Relaxed surfaces of MnCo3Ge2 (P-3m1)

Miller indices refer to the conventional cell with roughly a = 4.1 Å, c = 10.1 Å. A slab's termination, or an adsorbate's site, needn't be the most stable one. Unless it was free, the lattice is the bulk crystal's, which may come from another functional.

A (0001) slab (12 Co, 8 Ge and 4 Mn atoms, net moment 22.4 μB), relaxed in r2SCAN with the first 12 atoms held:
24
Lattice="4.0218 0 0 -2.0109 3.4829 0 0 0 33.3721" pbc="T T F"
Mn 0 2.322 12.016
Co 0 0 12.887
Ge 2.011 1.161 13.545
Co 0 2.322 14.571
Ge 0 0 15.372
Co 2.011 1.161 16.173
Ge 0 2.322 17.199
Co 0 0 17.857
Mn 2.011 1.161 18.728
Co 0 2.322 19.6
Ge 0 0 20.402
Co 2.011 1.161 21.203
Ge 0 2.322 7.182
Co 0 0 7.898
Mn 2.011 1.161 8.586
Co 0 2.322 9.571
Ge 0 0 10.335
Co 2.011 1.161 11.138
Mn 0 2.322 22.098
Co 0 0 22.963
Ge 2.011 1.161 23.554
Co 0 2.322 24.648
Ge 0 0 25.66
Co 2.011 1.161 25.834

A (0001) slab (24 Co, 16 Ge and 8 Mn atoms, net moment 50.1 μB), relaxed in r2SCAN with the first 28 atoms held:
48
Lattice="4.0218 0 0 0 6.9659 0 0 0 34.3985" pbc="T T F"
Co 0 2.322 12.169
Co 2.011 5.805 12.169
Ge 0 0 12.97
Ge 2.011 3.483 12.97
Co 2.011 1.161 13.772
Co 0 4.644 13.772
Mn 0 2.322 14.644
Mn 2.011 5.805 14.644
Co 0 0 15.515
Co 2.011 3.483 15.515
Ge 2.011 1.161 16.173
Ge 0 4.644 16.173
Co 0 2.322 17.199
Co 2.011 5.805 17.199
Ge 0 0 18
Ge 2.011 3.483 18
Co 2.011 1.161 18.801
Co 0 4.644 18.801
Ge 0 2.322 19.827
Ge 2.011 5.805 19.827
Co 0 0 20.485
Co 2.011 3.483 20.485
Mn 2.011 1.161 21.356
Mn 0 4.644 21.356
Co 0 2.322 22.228
Co 2.011 5.805 22.228
Ge 0 0 23.03
Ge 2.011 3.483 23.03
Co 2.011 5.77 7.577
Ge 0 0.007 7.819
Ge 2.011 3.464 7.855
Co 2.011 1.223 8.744
Co 0 4.65 8.797
Ge 0 2.328 9.748
Ge 2.011 5.804 9.832
Co 0 0.015 10.414
Co 2.011 3.465 10.416
Mn 2.011 1.165 11.29
Mn 0 4.637 11.291
Co 2.011 1.144 23.83
Co 0 4.66 23.824
Mn 0 2.336 24.611
Mn 2.011 5.788 24.8
Co 0 0.045 25.548
Co 2.011 3.423 25.587
Ge 0 4.692 26.24
Ge 2.011 1.077 26.304
Co 0 2.334 26.973

A (10-14) slab (36 Co, 24 Ge and 12 Mn atoms, net moment 76 μB), relaxed in r2SCAN:
72
Lattice="4.0218 0 0 0 17.1838 0 0 0 24.7187" pbc="T T F"
Ge 0 0.068 7.103
Ge 0 2.818 7.163
Co 2.011 7.114 7.231
Mn 0 8.633 7.178
Co 2.011 10.171 7.207
Ge 0 11.563 7.219
Co 2.011 12.922 7.175
Mn 0 14.544 7.228
Co 2.011 4.246 7.333
Ge 0 5.796 7.302
Co 2.011 16.074 7.498
Co 2.011 1.524 7.565
Ge 2.011 14.335 9.097
Ge 2.011 8.674 9.171
Co 0 10.097 9.182
Mn 2.011 11.566 9.218
Co 0 4.347 9.288
Mn 2.011 5.797 9.274
Co 0 7.254 9.263
Co 0 13.028 9.275
Co 0 1.459 9.384
Ge 2.011 0.076 9.477
Ge 2.011 3.027 9.452
Co 0 15.846 9.499
Ge 0 11.493 11.109
Co 2.011 7.285 11.242
Mn 0 8.732 11.238
Ge 0 5.872 11.289
Co 2.011 10.181 11.259
Co 2.011 13.039 11.323
Co 2.011 1.558 11.385
Mn 0 3.011 11.382
Co 2.011 4.455 11.372
Ge 0 14.444 11.402
Co 2.011 15.867 11.459
Ge 0 0.226 11.568
Ge 2.011 8.727 13.151
Co 0 4.498 13.347
Mn 2.011 5.942 13.337
Co 0 7.395 13.334
Co 0 10.27 13.259
Ge 2.011 11.693 13.317
Ge 2.011 3.082 13.43
Co 0 13.098 13.396
Mn 2.011 0.221 13.481
Co 0 1.668 13.476
Co 0 15.956 13.46
Ge 2.011 14.644 13.609
Ge 0 8.877 15.241
Co 2.011 10.291 15.22
Ge 0 5.926 15.266
Co 2.011 7.494 15.335
Mn 0 3.156 15.444
Co 2.011 4.606 15.43
Co 2.011 13.109 15.443
Ge 0 0.279 15.548
Co 2.011 1.699 15.456
Mn 0 14.571 15.5
Co 2.011 16.04 15.537
Ge 0 11.802 15.622
Co 0 7.43 17.154
Co 0 10.063 17.221
Ge 2.011 3.158 17.417
Co 0 4.708 17.385
Mn 2.011 0.321 17.541
Co 0 1.84 17.488
Mn 2.011 11.593 17.491
Co 0 13.215 17.544
Ge 2.011 14.574 17.499
Co 0 15.967 17.512
Ge 2.011 6.135 17.556
Ge 2.011 8.886 17.615

A (11-20) slab (36 Co, 24 Ge and 12 Mn atoms, net moment 79.7 μB), relaxed in r2SCAN:
72
Lattice="6.9659 0 0 0 10.0592 0 0 0 24.3344" pbc="T T F"
Ge 0 5.03 7.026
Ge 0 0 7.107
Co 4.677 0.842 7.147
Mn 2.274 1.685 7.076
Co 6.832 2.614 7.11
Ge 4.475 3.23 7.06
Ge 2.491 6.83 7.06
Co 0.133 7.446 7.11
Mn 4.691 8.374 7.076
Co 2.289 9.217 7.147
Co 2.29 4.354 7.269
Co 4.676 5.705 7.269
Ge 3.483 0 9.097
Co 1.149 0.814 9.137
Mn 5.785 1.688 9.14
Ge 1.102 3.238 9.112
Ge 5.864 6.821 9.112
Mn 1.181 8.371 9.14
Co 5.817 9.245 9.137
Co 3.432 2.547 9.157
Co 5.784 4.244 9.242
Ge 3.483 5.03 9.233
Co 1.182 5.815 9.242
Co 3.534 7.512 9.157
Ge 0 0 11.149
Co 4.634 0.79 11.156
Mn 2.308 1.665 11.16
Co 6.962 2.54 11.163
Ge 4.634 3.176 11.157
Co 2.32 4.214 11.206
Ge 0 5.03 11.178
Co 4.646 5.845 11.206
Ge 2.332 6.883 11.157
Co 0.004 7.52 11.163
Mn 4.658 8.394 11.16
Co 2.332 9.269 11.156
Co 5.803 4.214 13.128
Co 1.163 5.845 13.128
Ge 3.483 0 13.185
Co 1.151 0.79 13.179
Mn 5.791 1.665 13.175
Co 3.479 2.54 13.172
Ge 1.151 3.176 13.178
Ge 3.483 5.03 13.156
Ge 5.815 6.883 13.178
Co 3.487 7.52 13.172
Mn 1.175 8.394 13.175
Co 5.815 9.269 13.179
Co 2.301 4.244 15.092
Ge 0 5.03 15.102
Co 4.665 5.815 15.092
Ge 0 0 15.238
Co 4.632 0.814 15.198
Mn 2.302 1.688 15.194
Co 6.915 2.547 15.178
Ge 4.585 3.238 15.222
Ge 2.381 6.821 15.222
Co 0.051 7.512 15.178
Mn 4.664 8.371 15.194
Co 2.334 9.245 15.198
Co 5.773 4.354 17.065
Co 1.193 5.705 17.065
Ge 3.483 0 17.228
Co 1.194 0.842 17.188
Co 3.349 2.614 17.224
Co 3.616 7.446 17.224
Co 5.772 9.217 17.188
Mn 5.757 1.685 17.258
Ge 0.992 3.23 17.275
Ge 3.483 5.03 17.309
Ge 5.974 6.83 17.275
Mn 1.209 8.374 17.258
